Relaxed surfaces of AlSMgP (R3m)

Miller indices refer to the conventional cell with roughly a = 3.9 Å, c = 19.2 Å. A slab's termination, or an adsorbate's site, needn't be the most stable one. Unless it was free, the lattice is the bulk crystal's, which may come from another functional.

A (01-18) slab (7 Al, 7 Mg, 7 P and 7 S atoms), relaxed in r2SCAN with the first 12 atoms held:
28
Lattice="3.916 0 0 0 11.1388 0 0 0 26.3637" pbc="T T F"
S 0 6.986 11.12
Al 1.958 2.876 11.213
Mg 1.958 8.448 11.216
P 0 1.535 11.284
S 1.958 4.233 13.1
Al 0 0.123 13.193
Mg 0 5.694 13.195
P 1.958 9.921 13.264
S 0 1.479 15.079
Mg 1.958 2.941 15.175
P 0 7.167 15.244
Al 1.958 8.508 15.173
S 0 1.378 7.023
P 0 6.882 7.214
Mg 1.958 2.612 7.469
Al 1.958 7.965 7.765
Mg 0 0.175 9.099
S 1.958 9.761 9.112
Al 0 5.606 9.229
P 1.958 4.299 9.317
S 1.958 9.877 17.06
Mg 0 0.242 17.24
P 1.958 4.448 17.182
Al 0 5.757 17.195
Al 1.958 2.683 18.719
Mg 1.958 8.151 18.717
S 0 6.934 19.179
P 0 1.618 19.311

A (11-20) slab (7 Al, 7 Mg, 7 P and 7 S atoms), relaxed in r2SCAN:
28
Lattice="6.7828 0 0 2.2609 6.5028 0 0 0 26.0681" pbc="T T F"
S 6.789 2.275 7.028
P 4.579 5.828 7.029
Mg 4.692 3.399 7.419
Al 0.3 0.152 7.648
Mg 7.881 3.214 9.014
S 3.353 2.292 9.103
P 7.833 5.732 9.149
Al 5.558 6.459 9.056
S 6.75 2.297 11.038
Mg 4.475 3.224 11.08
P 4.478 5.753 11.071
Al 8.996 6.468 11.102
S 3.343 2.297 13.034
Mg 7.854 3.213 13.034
P 7.849 5.742 13.034
Al 5.59 6.477 13.034
S 6.75 2.297 15.031
Mg 4.475 3.224 14.988
P 4.478 5.753 14.997
Al 8.996 6.468 14.966
P 7.833 5.732 16.919
S 3.353 2.292 16.966
Al 5.558 6.459 17.012
Mg 7.881 3.214 17.055
Al 0.3 0.152 18.42
Mg 4.692 3.399 18.649
S 6.789 2.275 19.04
P 4.579 5.828 19.039
